Relaxed structures from a DFT study of interstitial H near the interface of pseudomorphic Al0.25Ga0.75N on GaN(0001)

They can include metastable forms and reference structures, such as a clean host or a free molecule. Learned potentials proposed many of the starting structures, and made any amorphous part.

A periodic cell (Al20Ga140HN160, charge -1), relaxed in HSE06:
321
Lattice="12.7344 0 0 0 11.0283 0 0 0 25.7721" pbc="T T T"
N 3.177 1.837 0.671
N 6.359 1.849 0.719
N 9.55 1.846 0.675
N 12.731 1.838 0.716
N 1.585 4.594 0.719
N 4.766 4.59 0.719
N 7.953 4.596 0.71
N 11.148 4.589 0.718
N 6.321 7.328 0.735
N 0.002 7.353 0.674
N 3.172 7.355 0.719
N 1.589 10.109 0.717
N 4.77 10.109 0.71
N 11.134 10.107 0.712
N 9.585 7.331 0.767
N 7.955 10.154 0.768
Ga 1.592 0.92 1.332
Ga 4.769 0.92 1.331
Ga 7.959 0.944 1.348
Ga 11.13 0.919 1.332
Ga 3.179 3.668 1.333
Ga 6.362 3.684 1.344
Ga 9.548 3.678 1.331
Ga 12.731 3.672 1.347
Ga 1.583 6.439 1.333
Ga 7.95 6.446 1.337
Ga 11.161 6.426 1.348
Ga 3.183 9.19 1.345
Ga 6.371 9.18 1.337
Ga 9.535 9.184 1.347
Ga 12.726 9.184 1.332
Ga 4.757 6.426 1.351
N 1.589 0.919 3.296
N 4.769 0.921 3.297
N 7.956 0.934 3.314
N 11.136 0.921 3.297
N 3.177 3.672 3.298
N 6.361 3.68 3.306
N 9.548 3.677 3.298
N 12.732 3.674 3.305
N 1.585 6.434 3.299
N 4.761 6.429 3.317
N 7.953 6.432 3.307
N 11.151 6.429 3.314
N 3.179 9.191 3.305
N 6.36 9.191 3.307
N 9.548 9.192 3.312
N 12.73 9.188 3.297
Ga 3.179 1.837 3.93
Ga 6.361 1.842 3.931
Ga 9.549 1.843 3.934
Ga 12.73 1.836 3.926
Ga 1.588 4.596 3.927
Ga 4.768 4.593 3.933
Ga 7.956 4.597 3.928
Ga 11.14 4.594 3.932
Ga 9.55 7.35 3.924
Ga 3.176 7.352 3.934
Ga 6.359 7.351 3.928
Ga 12.733 7.353 3.936
Ga 1.586 10.109 3.926
Ga 4.772 10.111 3.928
Ga 7.954 10.115 3.924
Ga 11.138 10.11 3.927
N 3.179 1.838 5.891
N 6.361 1.839 5.893
N 9.549 1.84 5.895
N 12.731 1.838 5.889
N 1.588 4.596 5.89
N 4.77 4.594 5.895
N 7.955 4.594 5.892
N 11.139 4.594 5.894
N 3.177 7.354 5.895
N 6.362 7.352 5.892
N 9.548 7.352 5.89
N 12.732 7.354 5.896
N 1.587 10.11 5.888
N 4.77 10.111 5.891
N 7.955 10.111 5.89
N 11.14 10.111 5.89
Ga 1.587 0.919 6.52
Ga 4.771 0.919 6.521
Ga 7.954 0.92 6.518
Ga 11.139 0.919 6.521
Ga 3.178 3.676 6.522
Ga 6.363 3.677 6.523
Ga 9.547 3.677 6.523
Ga 12.731 3.676 6.521
Ga 1.588 6.433 6.523
Ga 4.771 6.434 6.519
Ga 7.955 6.434 6.518
Ga 11.138 6.434 6.52
Ga 3.179 9.192 6.522
Ga 6.363 9.191 6.517
Ga 9.546 9.191 6.517
Ga 12.73 9.192 6.521
N 1.587 0.919 8.479
N 4.771 0.92 8.48
N 7.955 0.92 8.479
N 11.139 0.92 8.48
N 3.179 3.676 8.48
N 6.363 3.677 8.484
N 9.547 3.677 8.481
N 12.731 3.676 8.482
N 1.588 6.433 8.481
N 4.771 6.434 8.479
N 7.955 6.434 8.478
N 11.139 6.434 8.479
N 3.179 9.191 8.483
N 6.363 9.191 8.478
N 9.547 9.191 8.48
N 12.731 9.191 8.48
Ga 3.179 1.838 9.111
Ga 6.363 1.837 9.113
Ga 9.547 1.839 9.11
Ga 12.731 1.837 9.113
Ga 1.589 4.596 9.114
Ga 4.77 4.597 9.113
Ga 7.956 4.597 9.113
Ga 11.138 4.597 9.113
Ga 3.18 7.352 9.113
Ga 6.363 7.353 9.109
Ga 9.547 7.352 9.111
Ga 12.73 7.353 9.111
Ga 1.587 10.111 9.114
Ga 4.773 10.111 9.112
Ga 7.954 10.111 9.111
Ga 11.139 10.11 9.112
N 3.18 1.839 11.066
N 6.363 1.836 11.07
N 9.547 1.839 11.065
N 12.731 1.836 11.071
N 1.591 4.597 11.071
N 4.769 4.597 11.071
N 7.958 4.597 11.071
N 11.137 4.597 11.071
N 3.18 7.35 11.071
N 6.363 7.353 11.064
N 9.547 7.35 11.07
N 12.731 7.353 11.065
N 1.586 10.112 11.071
N 4.774 10.112 11.07
N 7.953 10.111 11.069
N 11.142 10.111 11.07
Ga 1.59 0.921 11.709
Ga 4.769 0.921 11.708
Ga 7.957 0.921 11.706
Ga 11.137 0.921 11.708
Ga 3.18 3.675 11.709
Ga 6.363 3.677 11.696
Ga 9.547 3.675 11.707
Ga 12.731 3.677 11.697
Ga 1.586 6.435 11.708
Ga 4.774 6.435 11.707
Ga 7.953 6.435 11.707
Ga 11.141 6.435 11.707
Ga 3.18 9.191 11.696
Ga 6.363 9.189 11.707
Ga 9.547 9.191 11.695
Ga 12.731 9.189 11.708
N 6.363 3.677 13.642
N 12.731 3.677 13.644
N 3.179 9.191 13.643
N 9.547 9.191 13.642
N 1.618 0.938 13.668
N 4.741 0.938 13.667
N 7.986 0.938 13.665
N 11.11 0.938 13.666
N 3.179 3.643 13.668
N 9.548 3.642 13.666
N 1.558 6.451 13.667
N 4.801 6.451 13.666
N 7.925 6.451 13.666
N 11.17 6.451 13.666
N 6.363 9.156 13.666
N 12.731 9.156 13.667
Al 3.18 1.84 14.273
Ga 6.364 1.841 14.284
Al 9.547 1.839 14.269
Ga 12.731 1.842 14.287
Ga 1.587 4.595 14.289
Ga 4.773 4.595 14.286
Ga 7.954 4.594 14.285
Ga 11.141 4.595 14.286
Ga 3.18 7.354 14.286
Al 6.363 7.353 14.27
Ga 9.548 7.355 14.284
Al 12.732 7.353 14.272
Ga 1.59 10.11 14.286
Ga 4.769 10.109 14.285
Ga 7.957 10.109 14.283
Ga 11.138 10.109 14.285
N 3.179 1.841 16.164
N 9.548 1.839 16.16
N 6.364 1.874 16.235
N 12.732 1.876 16.24
N 1.558 4.58 16.242
N 4.801 4.578 16.238
N 7.925 4.576 16.238
N 11.171 4.578 16.238
N 3.179 7.388 16.238
N 6.363 7.352 16.161
N 9.549 7.387 16.236
N 12.733 7.352 16.163
N 1.619 10.094 16.238
N 4.74 10.094 16.237
N 7.986 10.093 16.235
N 11.11 10.093 16.237
Ga 1.596 0.925 16.849
Ga 4.764 0.927 16.845
Ga 7.963 0.925 16.844
Ga 11.132 0.926 16.846
Al 6.362 3.676 16.841
Ga 9.549 3.667 16.846
Al 12.731 3.678 16.846
Ga 4.778 6.438 16.846
Ga 7.948 6.437 16.843
Ga 11.148 6.438 16.847
Al 3.178 9.19 16.841
Ga 6.363 9.183 16.843
Al 9.548 9.191 16.838
Ga 12.732 9.181 16.846
Ga 3.18 3.67 16.852
Ga 1.581 6.439 16.852
N 6.359 3.673 18.728
N 12.731 3.68 18.735
N 3.175 9.188 18.727
N 9.549 9.192 18.722
N 1.621 0.941 18.802
N 4.737 0.944 18.795
N 7.988 0.941 18.793
N 11.108 0.942 18.796
N 3.18 3.643 18.804
N 9.552 3.636 18.796
N 7.923 6.449 18.792
N 1.557 6.454 18.805
N 4.803 6.452 18.796
N 11.175 6.452 18.796
N -0.001 9.151 18.796
N 6.361 9.155 18.791
Al 3.18 1.843 19.411
Ga 6.365 1.844 19.414
Al 9.546 1.836 19.411
Ga 12.73 1.85 19.414
Ga 1.582 4.595 19.417
Ga 4.781 4.596 19.419
Ga 7.949 4.583 19.4
Ga 11.145 4.594 19.417
Ga 3.184 7.361 19.419
Al 6.364 7.352 19.4
Ga 9.549 7.36 19.403
Al 12.73 7.352 19.415
Ga 1.595 10.106 19.411
Ga 4.758 10.11 19.398
Ga 7.963 10.107 19.402
Ga 11.137 10.108 19.399
N 3.178 1.848 21.297
N 9.546 1.829 21.297
N 7.923 4.553 21.341
N 6.367 7.353 21.276
N 9.547 7.39 21.345
N 12.729 7.352 21.301
N 4.721 10.101 21.339
N 7.988 10.088 21.344
N 11.12 10.098 21.342
N 6.365 1.866 21.366
N 12.731 1.883 21.367
N 1.556 4.582 21.37
N 4.809 4.583 21.372
N 11.168 4.581 21.37
N 3.187 7.39 21.372
N 1.618 10.096 21.364
Ga 7.949 6.418 21.945
Ga 6.349 9.191 21.944
Al 9.558 9.196 21.949
Ga 1.596 0.929 21.975
Ga 4.761 0.924 21.973
Ga 7.964 0.905 21.996
Ga 11.132 0.923 21.974
Ga 3.184 3.677 21.98
Al 6.366 3.667 21.976
Ga 9.546 3.659 21.975
Al 12.729 3.684 21.98
Ga 1.583 6.445 21.982
Ga 11.133 6.447 21.998
Ga 4.803 6.451 22.004
Al 3.178 9.194 21.973
Ga 12.729 9.184 21.974
N 9.609 9.225 23.806
N 1.622 0.949 23.931
N 7.99 0.903 23.945
N 11.117 0.946 23.928
N 4.723 0.953 23.926
N 9.556 3.611 23.928
N 3.184 3.654 23.934
N 6.357 3.651 23.866
N 12.731 3.688 23.871
N 7.928 6.357 23.858
N 1.56 6.463 23.936
N 11.15 6.469 23.946
N 0.006 9.154 23.928
N 3.163 9.195 23.864
N 6.285 9.202 23.857
N 4.856 6.482 23.954
Ga 6.372 1.819 24.531
Al 9.541 1.815 24.542
Al 3.179 1.854 24.54
Ga 12.73 1.855 24.531
Ga 1.585 4.604 24.533
Ga 4.796 4.618 24.532
Ga 7.953 4.562 24.516
Ga 11.131 4.61 24.53
Ga 3.209 7.36 24.532
Al 12.718 7.354 24.541
Ga 1.59 10.11 24.531
Ga 4.747 10.12 24.516
Ga 11.144 10.111 24.52
Al 6.503 7.432 24.587
Ga 9.443 7.409 24.562
Ga 7.953 9.987 24.563
H 7.933 8.258 25.206

A periodic cell (Al20Ga140HN160, charge -1), relaxed in HSE06:
321
Lattice="12.7344 0 0 0 11.0283 0 0 0 25.7721" pbc="T T T"
N 0 1.838 0.719
N 3.184 1.835 0.667
N 9.55 1.835 0.667
N 1.588 4.59 0.718
N 4.773 4.598 0.721
N 7.961 4.598 0.721
N 11.146 4.59 0.718
N 0 7.349 0.675
N 3.176 7.346 0.72
N 9.558 7.347 0.72
N 6.367 7.351 0.668
N 1.587 10.106 0.719
N 11.147 10.106 0.719
N 6.367 1.883 0.77
N 4.734 10.083 0.77
N 8 10.083 0.77
Ga 1.6 0.918 1.333
Ga 4.78 0.913 1.335
Ga 7.953 0.913 1.335
Ga 11.133 0.918 1.333
Ga -0.001 3.671 1.348
Ga 3.186 3.665 1.333
Ga 9.547 3.665 1.333
Ga 1.586 6.43 1.335
Ga 4.778 6.439 1.332
Ga 7.955 6.439 1.332
Ga 11.148 6.43 1.335
Ga -0.001 9.185 1.334
Ga 6.367 9.193 1.335
Ga 6.367 3.695 1.364
Ga 3.165 9.178 1.364
Ga 9.568 9.178 1.364
N 1.593 0.917 3.299
N 4.771 0.919 3.306
N 7.962 0.919 3.306
N 11.14 0.917 3.299
N -0.001 3.672 3.306
N 3.183 3.672 3.299
N 6.367 3.687 3.324
N 9.551 3.672 3.299
N 1.588 6.429 3.299
N 4.775 6.434 3.299
N 7.959 6.434 3.299
N 11.146 6.429 3.299
N -0.001 9.185 3.3
N 3.172 9.182 3.324
N 6.367 9.184 3.306
N 9.561 9.182 3.324
Ga 0 1.833 3.927
Ga 3.184 1.835 3.932
Ga 6.367 1.838 3.924
Ga 9.55 1.835 3.932
Ga 1.592 4.591 3.928
Ga 4.772 4.598 3.933
Ga 7.962 4.598 3.933
Ga 11.142 4.591 3.928
Ga 0 7.349 3.932
Ga 3.181 7.346 3.934
Ga 9.553 7.346 3.934
Ga 6.367 7.351 3.932
Ga 1.587 10.107 3.934
Ga 4.773 10.105 3.924
Ga 7.961 10.105 3.924
Ga 11.146 10.107 3.934
N 0 1.835 5.89
N 3.182 1.836 5.894
N 6.367 1.836 5.891
N 9.552 1.836 5.894
N 1.591 4.592 5.891
N 4.772 4.594 5.895
N 7.961 4.594 5.895
N 11.143 4.592 5.891
N 0 7.35 5.893
N 3.182 7.347 5.895
N 6.367 7.348 5.894
N 9.552 7.347 5.895
N 1.589 10.108 5.896
N 4.774 10.106 5.891
N 7.959 10.106 5.891
N 11.145 10.108 5.896
Ga 1.591 0.917 6.523
Ga 4.776 0.916 6.518
Ga 7.958 0.916 6.518
Ga 11.143 0.917 6.523
Ga -0.001 3.673 6.521
Ga 3.182 3.674 6.523
Ga 6.367 3.674 6.519
Ga 9.551 3.674 6.523
Ga 1.591 6.429 6.523
Ga 4.775 6.431 6.524
Ga 7.959 6.431 6.524
Ga 11.143 6.429 6.523
Ga 0 9.188 6.525
Ga 3.183 9.188 6.52
Ga 6.367 9.188 6.519
Ga 9.55 9.188 6.52
N 1.591 0.917 8.482
N 4.775 0.916 8.479
N 7.959 0.916 8.479
N 11.143 0.917 8.482
N -0.001 3.673 8.483
N 3.182 3.674 8.482
N 6.367 3.674 8.482
N 9.551 3.674 8.481
N 1.591 6.43 8.482
N 4.775 6.431 8.483
N 7.959 6.431 8.483
N 11.143 6.43 8.482
N 0 9.187 8.483
N 3.183 9.187 8.483
N 6.367 9.188 8.479
N 9.551 9.187 8.483
Ga 0 1.834 9.115
Ga 3.184 1.835 9.111
Ga 6.367 1.834 9.112
Ga 9.55 1.835 9.111
Ga 1.592 4.593 9.115
Ga 4.774 4.593 9.114
Ga 7.96 4.593 9.114
Ga 11.141 4.593 9.115
Ga 0 7.349 9.113
Ga 3.183 7.348 9.114
Ga 9.551 7.348 9.114
Ga 6.367 7.35 9.112
Ga 1.591 10.107 9.114
Ga 4.776 10.107 9.112
Ga 7.957 10.107 9.112
Ga 11.143 10.107 9.114
N 0 1.833 11.073
N 3.183 1.835 11.066
N 6.367 1.832 11.07
N 9.551 1.835 11.066
N 1.593 4.594 11.072
N 4.772 4.594 11.072
N 7.961 4.594 11.072
N 11.14 4.594 11.072
N 0 7.349 11.068
N 3.183 7.347 11.072
N 6.367 7.35 11.067
N 9.551 7.347 11.072
N 1.589 10.108 11.072
N 4.777 10.108 11.071
N 7.957 10.108 11.071
N 11.145 10.108 11.072
Ga 1.593 0.917 11.709
Ga 4.773 0.917 11.708
Ga 7.961 0.917 11.708
Ga 11.14 0.917 11.709
Ga 0 3.674 11.699
Ga 3.183 3.671 11.709
Ga 6.367 3.673 11.696
Ga 9.551 3.671 11.709
Ga 1.589 6.432 11.71
Ga 4.777 6.432 11.709
Ga 7.957 6.432 11.709
Ga 11.144 6.432 11.71
Ga 0 9.185 11.71
Ga 3.183 9.188 11.697
Ga 6.367 9.185 11.709
Ga 9.55 9.188 11.697
N -0.001 3.674 13.645
N 6.367 3.673 13.642
N 3.183 9.187 13.644
N 9.551 9.187 13.644
N 1.621 0.933 13.668
N 4.744 0.934 13.667
N 7.989 0.934 13.667
N 11.113 0.933 13.668
N 3.182 3.639 13.668
N 9.551 3.639 13.668
N 1.561 6.448 13.669
N 4.805 6.448 13.668
N 7.929 6.448 13.668
N 11.173 6.448 13.669
N 0 9.152 13.668
N 6.367 9.152 13.668
Ga 0 1.838 14.287
Al 3.183 1.836 14.272
Ga 6.367 1.837 14.285
Al 9.551 1.836 14.272
Ga 1.589 4.592 14.289
Ga 4.777 4.591 14.285
Ga 7.957 4.591 14.285
Ga 11.144 4.592 14.289
Al 0 7.35 14.276
Al 6.367 7.349 14.272
Ga 3.183 7.351 14.287
Ga 9.551 7.351 14.287
Ga 1.593 10.105 14.287
Ga 4.773 10.105 14.286
Ga 7.961 10.105 14.286
Ga 11.141 10.105 14.287
N 3.182 1.836 16.163
N 9.553 1.836 16.163
N 0 1.872 16.239
N 6.367 1.871 16.236
N 1.56 4.577 16.241
N 4.805 4.574 16.237
N 7.929 4.574 16.237
N 11.174 4.577 16.241
N 6.367 7.347 16.164
N 0 7.351 16.168
N 3.183 7.384 16.239
N 9.551 7.384 16.239
N 1.621 10.088 16.239
N 4.744 10.088 16.238
N 7.99 10.088 16.238
N 11.113 10.088 16.239
Ga 1.597 0.919 16.847
Ga 4.767 0.92 16.844
Ga 7.967 0.921 16.844
Ga 11.136 0.919 16.847
Al -0.001 3.674 16.846
Ga 3.183 3.667 16.847
Al 6.367 3.674 16.841
Ga 9.55 3.667 16.847
Ga 4.781 6.433 16.848
Ga 7.953 6.433 16.848
Al 3.182 9.187 16.843
Ga 6.367 9.177 16.845
Al 9.552 9.187 16.843
Ga 1.584 6.436 16.853
Ga 11.15 6.436 16.853
Ga 0 9.18 16.854
N -0.001 3.675 18.734
N 6.367 3.675 18.727
N 3.18 9.186 18.73
N 9.553 9.186 18.73
N 1.62 0.933 18.797
N 4.74 0.936 18.792
N 7.994 0.936 18.792
N 11.113 0.933 18.797
N 3.182 3.64 18.797
N 9.552 3.64 18.797
N 4.803 6.445 18.798
N 7.93 6.445 18.798
N 1.559 6.452 18.806
N 11.175 6.452 18.806
N 6.367 9.145 18.793
N 0 9.152 18.806
Ga 0 1.844 19.414
Al 3.178 1.838 19.398
Ga 6.367 1.844 19.404
Al 9.556 1.838 19.398
Ga 1.585 4.591 19.415
Ga 4.784 4.585 19.416
Ga 7.95 4.585 19.416
Ga 11.149 4.591 19.415
Al 6.367 7.341 19.4
Al 0 7.352 19.416
Ga 3.185 7.36 19.419
Ga 9.548 7.36 19.419
Ga 1.601 10.102 19.419
Ga 4.768 10.101 19.405
Ga 7.966 10.101 19.405
Ga 11.133 10.102 19.419
N 3.166 1.845 21.273
N 9.568 1.845 21.273
N 6.367 1.868 21.346
N 6.367 7.325 21.275
N 0 7.355 21.302
N 4.744 10.087 21.347
N 7.989 10.087 21.347
N 0 1.878 21.366
N 1.558 4.581 21.368
N 4.809 4.564 21.369
N 7.924 4.563 21.369
N 11.176 4.582 21.368
N 3.188 7.39 21.373
N 9.546 7.39 21.373
N 1.628 10.088 21.373
N 11.105 10.088 21.373
Ga 1.6 0.924 21.976
Ga 4.754 0.927 21.95
Ga 7.979 0.927 21.95
Ga 11.134 0.924 21.976
Al -0.001 3.679 21.977
Ga 3.181 3.663 21.976
Al 6.367 3.652 21.995
Ga 9.553 3.663 21.976
Ga 1.586 6.443 21.981
Ga 4.786 6.426 21.979
Ga 7.947 6.426 21.979
Ga 11.147 6.443 21.981
Ga 0 9.185 21.984
Al 3.199 9.196 21.997
Ga 6.367 9.159 21.951
Al 9.535 9.196 21.996
N 1.61 0.94 23.93
N 11.124 0.94 23.93
N 4.664 0.978 23.862
N 8.069 0.978 23.862
N 3.166 3.645 23.93
N 6.367 3.63 23.884
N 9.567 3.645 23.93
N -0.001 3.683 23.87
N 4.803 6.422 23.933
N 7.93 6.422 23.933
N 1.558 6.464 23.935
N 11.175 6.464 23.935
N 6.367 9.055 23.863
N 0 9.157 23.937
N 3.214 9.205 23.885
N 9.519 9.205 23.885
Ga 0 1.844 24.534
Al 3.164 1.845 24.529
Al 9.569 1.845 24.529
Ga 1.586 4.604 24.533
Ga 4.788 4.561 24.534
Ga 7.945 4.561 24.534
Ga 11.147 4.604 24.533
Al 6.367 7.319 24.529
Al 0 7.361 24.544
Ga 3.199 7.372 24.532
Ga 9.535 7.372 24.532
Ga 1.617 10.105 24.532
Ga 11.117 10.104 24.532
Ga 6.367 1.715 24.564
Ga 4.877 10.163 24.564
Ga 7.857 10.163 24.564
H 6.367 11.023 25.185
